Relaxed structures from a DFT study of CH3CH(CH3)NCCHNC(CH)CH3 adsorbed on Al/Co-terminated CoAl(110)

They can include metastable forms and reference structures, such as a clean host or a free molecule. Learned potentials proposed many of the starting structures, and made any amorphous part.

A slab (Al56C8Co56H12N2), relaxed in rev-vdW-DF2 with the first 56 atoms held:
134
Lattice="13.9062 0 0 -4.6354 11.472 0 0 0 25" pbc="T T F"
Al 0 0 6
Al 6.953 0 6
Co 4.635 0.819 6
Co 11.589 0.819 6
Al 2.318 1.639 6
Al 9.271 1.639 6
Co 0 2.458 6
Co 6.953 2.458 6
Al 4.635 3.278 6
Al 11.589 3.278 6
Co 2.318 4.097 6
Co 9.271 4.097 6
Al 0 4.917 6
Al 6.953 4.917 6
Co -2.318 5.736 6
Co 4.635 5.736 6
Al 2.318 6.555 6
Al 9.271 6.555 6
Co 0 7.375 6
Co 6.953 7.375 6
Al -2.318 8.194 6
Al 4.635 8.194 6
Co 2.318 9.014 6
Co 9.271 9.014 6
Al 0 9.833 6
Al 6.953 9.833 6
Co -2.318 10.653 6
Co 4.635 10.653 6
Al 3.477 0 8.007
Al 10.43 0 8.007
Co 1.159 0.819 8.007
Co 8.112 0.819 8.007
Al 5.794 1.639 8.007
Al 12.747 1.639 8.007
Co 3.477 2.458 8.007
Co 10.43 2.458 8.007
Al 1.159 3.278 8.007
Al 8.112 3.278 8.007
Co -1.159 4.097 8.007
Co 5.794 4.097 8.007
Al 3.477 4.917 8.007
Al 10.43 4.917 8.007
Co 1.159 5.736 8.007
Co 8.112 5.736 8.007
Al -1.159 6.555 8.007
Al 5.794 6.555 8.007
Co 3.477 7.375 8.007
Co 10.43 7.375 8.007
Al 1.159 8.194 8.007
Al 8.112 8.194 8.007
Co -1.159 9.014 8.007
Co 5.794 9.014 8.007
Al -3.477 9.833 8.007
Al 3.477 9.833 8.007
Co 1.159 10.653 8.007
Co 8.112 10.653 8.007
Co 4.638 0.799 10.02
Co 11.586 0.82 9.995
Al 2.28 1.616 9.969
Al 9.273 1.637 10.007
Co -0.016 2.46 9.994
Co 6.952 2.478 9.999
Al 4.651 3.297 9.976
Al 11.583 3.281 10.02
Co 2.331 4.084 10.005
Co 9.266 4.1 9.997
Al 0.004 4.913 10.003
Al 6.951 4.921 10.041
Co -2.314 5.741 9.999
Co 4.633 5.722 10.026
Al 2.323 6.54 10.01
Al 9.279 6.557 10.018
Co -0.005 7.384 9.997
Co 6.966 7.376 9.991
Al -2.313 8.198 10.027
Al 4.643 8.196 10.001
Co 2.306 9.023 10.01
Co 9.279 9.013 10.001
Al -0.004 9.841 10.031
Al 6.959 9.835 10.018
Co -2.314 10.644 10.005
Co 4.64 10.649 9.994
Al 2.322 11.454 10.032
Al 9.261 11.465 9.999
Co 3.442 2.534 11.824
Co 1.101 0.824 11.908
Co 8.148 0.816 11.935
Co 10.414 2.445 11.94
Co -1.148 4.11 11.938
Co 1.15 5.705 11.93
Co 3.522 7.366 11.916
Co 10.445 7.379 11.949
Co 5.803 9.005 11.939
Co 8.131 10.665 11.938
Al 5.86 1.591 11.992
Co 5.742 4.019 12.036
Co 8.134 5.747 11.951
Co -1.092 9.085 12.04
Al 12.724 1.658 12.136
Al 1.15 3.275 12.132
Al 8.119 3.281 12.12
Al 10.447 4.907 12.124
Al -1.143 6.57 12.129
Al 5.819 6.559 12.069
Al 1.227 8.091 12.06
Al 8.125 8.213 12.128
Al -3.449 9.841 12.146
Al 3.504 9.82 12.121
Co 1.154 10.547 12.111
Al 5.815 11.457 12.139
Al 3.377 0.105 12.151
Al 3.443 4.985 12.357
C 4.412 2.695 13.433
C 0.112 9.415 13.521
N 4.552 0.33 13.739
N 4.584 4.047 13.75
H 0.489 8.567 14.136
C 4.861 1.59 14.215
C 0.541 10.637 14.151
H 7.018 5.119 14.807
H 4.92 6.593 14.835
H 5.481 1.678 15.11
H 6.908 3.372 15.097
C 4.984 4.433 15.138
H 2.239 11.417 15.236
H 3.364 5.882 15.325
C 6.489 4.346 15.388
C 1.442 10.665 15.351
C 4.453 5.823 15.47
H 1.916 9.686 15.495
H 4.472 3.704 15.796
H 0.866 10.912 16.26
H 6.7 4.506 16.457
H 4.681 6.069 16.518

A slab (Al56C8Co56H12N2), relaxed in rev-vdW-DF2 with the first 56 atoms held:
134
Lattice="13.9062 0 0 -4.6354 11.472 0 0 0 25" pbc="T T F"
Al 0 0 6
Al 6.953 0 6
Co 4.635 0.819 6
Co 11.589 0.819 6
Al 2.318 1.639 6
Al 9.271 1.639 6
Co 0 2.458 6
Co 6.953 2.458 6
Al 4.635 3.278 6
Al 11.589 3.278 6
Co 2.318 4.097 6
Co 9.271 4.097 6
Al 0 4.917 6
Al 6.953 4.917 6
Co -2.318 5.736 6
Co 4.635 5.736 6
Al 2.318 6.555 6
Al 9.271 6.555 6
Co 0 7.375 6
Co 6.953 7.375 6
Al -2.318 8.194 6
Al 4.635 8.194 6
Co 2.318 9.014 6
Co 9.271 9.014 6
Al 0 9.833 6
Al 6.953 9.833 6
Co -2.318 10.653 6
Co 4.635 10.653 6
Al 3.477 0 8.007
Al 10.43 0 8.007
Co 1.159 0.819 8.007
Co 8.112 0.819 8.007
Al 5.794 1.639 8.007
Al 12.747 1.639 8.007
Co 3.477 2.458 8.007
Co 10.43 2.458 8.007
Al 1.159 3.278 8.007
Al 8.112 3.278 8.007
Co -1.159 4.097 8.007
Co 5.794 4.097 8.007
Al 3.477 4.917 8.007
Al 10.43 4.917 8.007
Co 1.159 5.736 8.007
Co 8.112 5.736 8.007
Al -1.159 6.555 8.007
Al 5.794 6.555 8.007
Co 3.477 7.375 8.007
Co 10.43 7.375 8.007
Al 1.159 8.194 8.007
Al 8.112 8.194 8.007
Co -1.159 9.014 8.007
Co 5.794 9.014 8.007
Al -3.477 9.833 8.007
Al 3.477 9.833 8.007
Co 1.159 10.653 8.007
Co 8.112 10.653 8.007
Al 0.032 0.026 9.968
Co 4.634 0.811 10.002
Co 11.588 0.802 10.005
Al 2.329 1.645 10
Al 9.271 1.639 10.019
Co 0.005 2.466 9.992
Co 6.952 2.456 9.992
Al 4.64 3.276 10.019
Al 11.586 3.265 10.008
Co 2.329 4.097 9.992
Co 9.272 4.094 9.992
Al 0.013 4.908 10.008
Al 6.953 4.912 10.009
Co -2.32 5.746 10.012
Co 4.639 5.741 9.999
Al 9.285 6.543 10.032
Al 2.323 6.556 10.004
Co -0.007 7.382 9.995
Co 6.933 7.381 10.001
Al -2.325 8.2 10.03
Al 4.632 8.199 10.045
Co 2.307 9.009 9.992
Co 9.287 9.003 10.02
Al -0.01 9.83 10.024
Al 6.928 9.823 9.978
Co -2.313 10.646 10.005
Co 4.648 10.656 10.03
Al 2.311 11.469 10.009
Co 8.045 10.717 11.825
Co 8.103 0.8 11.93
Co 1.171 0.875 11.909
Co 3.471 2.445 11.94
Co 10.432 2.443 11.947
Co -1.161 4.066 11.927
Co 5.813 4.094 11.942
Co 1.2 5.745 11.924
Co 8.101 5.696 11.937
Co 1.139 10.644 11.941
Co 3.453 7.356 11.95
Al 8.135 8.112 11.989
Co -1.257 8.977 12.038
Co 5.891 9.028 12.044
Al 5.788 1.638 12.127
Al 12.739 1.64 12.134
Al 8.118 3.247 12.132
Al 1.163 3.305 12.133
Al 3.497 4.895 12.138
Al 10.434 4.88 12.124
Al -1.082 6.463 12.064
Al 5.783 6.546 12.138
Co 10.53 7.339 12.104
Al 1.128 8.193 12.125
Al 3.457 9.821 12.054
Al -3.549 9.961 12.147
Al -1.178 11.451 12.148
Al 10.364 0.047 12.373
C 7.571 9.855 13.427
C -1.966 7.948 13.519
N 9.75 8.921 13.73
N 6.232 10.12 13.747
H -1.294 7.309 14.135
C 10.641 7.943 14.142
C 8.461 9.048 14.201
H 3.789 9.062 14.64
H 3.838 10.836 14.891
H 8.166 8.488 15.091
C 5.76 9.843 15.132
H 9.339 6.601 15.225
C 4.245 9.87 15.234
C 10.313 7.101 15.341
H 6.102 8.826 15.405
H 11.077 6.327 15.483
H 10.644 0.408 15.834
H 7.486 10.894 15.977
C 6.391 10.875 16.073
H 10.272 7.725 16.251
H 3.94 9.728 16.282
H 6.136 10.647 17.118

A slab (Al56C8Co56H12N2), relaxed in rev-vdW-DF2 with the first 56 atoms held:
134
Lattice="13.9062 0 0 -4.6354 11.472 0 0 0 25" pbc="T T F"
Al 0 0 6
Al 6.953 0 6
Co 4.635 0.819 6
Co 11.589 0.819 6
Al 2.318 1.639 6
Al 9.271 1.639 6
Co 0 2.458 6
Co 6.953 2.458 6
Al 4.635 3.278 6
Al 11.589 3.278 6
Co 2.318 4.097 6
Co 9.271 4.097 6
Al 0 4.917 6
Al 6.953 4.917 6
Co -2.318 5.736 6
Co 4.635 5.736 6
Al 2.318 6.555 6
Al 9.271 6.555 6
Co 0 7.375 6
Co 6.953 7.375 6
Al -2.318 8.194 6
Al 4.635 8.194 6
Co 2.318 9.014 6
Co 9.271 9.014 6
Al 0 9.833 6
Al 6.953 9.833 6
Co -2.318 10.653 6
Co 4.635 10.653 6
Al 3.477 0 8.007
Al 10.43 0 8.007
Co 1.159 0.819 8.007
Co 8.112 0.819 8.007
Al 5.794 1.639 8.007
Al 12.747 1.639 8.007
Co 3.477 2.458 8.007
Co 10.43 2.458 8.007
Al 1.159 3.278 8.007
Al 8.112 3.278 8.007
Co -1.159 4.097 8.007
Co 5.794 4.097 8.007
Al 3.477 4.917 8.007
Al 10.43 4.917 8.007
Co 1.159 5.736 8.007
Co 8.112 5.736 8.007
Al -1.159 6.555 8.007
Al 5.794 6.555 8.007
Co 3.477 7.375 8.007
Co 10.43 7.375 8.007
Al 1.159 8.194 8.007
Al 8.112 8.194 8.007
Co -1.159 9.014 8.007
Co 5.794 9.014 8.007
Al -3.477 9.833 8.007
Al 3.477 9.833 8.007
Co 1.159 10.653 8.007
Co 8.112 10.653 8.007
Al 6.968 0.018 9.973
Al 13.901 0.004 10.019
Co 4.65 0.806 10.008
Co 11.584 0.823 9.997
Al 2.321 1.635 10.002
Al 9.27 1.644 10.04
Co 6.952 2.445 10.025
Co 0.003 2.464 9.999
Al 4.641 3.264 10.011
Al 11.596 3.28 10.018
Co 2.312 4.107 9.998
Co 9.282 4.097 9.993
Al 0.005 4.921 10.028
Al 6.961 4.918 10.001
Co -2.309 5.735 10.001
Co 4.626 5.745 10.01
Al 2.315 6.563 10.032
Al 9.277 6.556 10.019
Co 0.004 7.367 10.006
Co 6.959 7.371 9.995
Al -2.327 8.188 9.999
Al 4.641 8.177 10.031
Co 2.32 8.993 10.02
Co 9.269 9.014 9.995
Al -0.038 9.809 9.968
Al 6.955 9.831 10.007
Co -2.334 10.654 9.993
Co 4.636 10.672 9.998
Co 1.123 10.723 11.826
Co 1.168 0.834 11.937
Co 3.459 2.43 11.929
Co -1.145 4.102 11.949
Co 5.842 4.095 11.919
Co 8.12 5.728 11.941
Co 10.45 7.388 11.938
Co -1.216 9.019 11.909
Co 5.831 9.01 11.934
Co 8.097 10.639 11.939
Co 8.066 0.731 12.025
Co 10.451 2.469 11.951
Co 1.228 5.812 12.043
Al 3.543 9.781 11.992
Al 10.438 0.003 12.12
Al 12.763 1.629 12.125
Al 1.171 3.296 12.131
Al 8.135 3.281 12.082
Al 3.545 4.815 12.064
Al 10.442 4.936 12.127
Al 5.822 6.544 12.124
Al -1.13 6.563 12.147
Co 3.475 7.27 12.108
Al 8.134 8.18 12.138
Al -3.499 9.853 12.136
Al -1.171 11.47 12.13
Al 1.06 8.3 12.156
Al 5.753 1.716 12.311
C 2.091 10.901 13.437
C 2.432 6.15 13.523
N 6.902 0.796 13.688
N 2.234 8.539 13.745
H 2.809 5.303 14.141
C 2.865 7.373 14.149
C 2.544 9.797 14.22
H 9.406 1.269 14.751
H 7.221 2.478 14.815
C 7.252 1.388 15.011
H 3.169 9.883 15.109
H 4.567 8.156 15.226
C 3.774 7.402 15.344
C 8.651 1.063 15.526
H 4.252 6.424 15.483
H 5.168 1.369 15.641
H 8.759 0.017 15.848
C 6.152 1.059 16.022
H 1.478 11.452 16.234
H 3.202 7.644 16.258
H 8.872 1.699 16.396
H 6.34 1.586 16.968
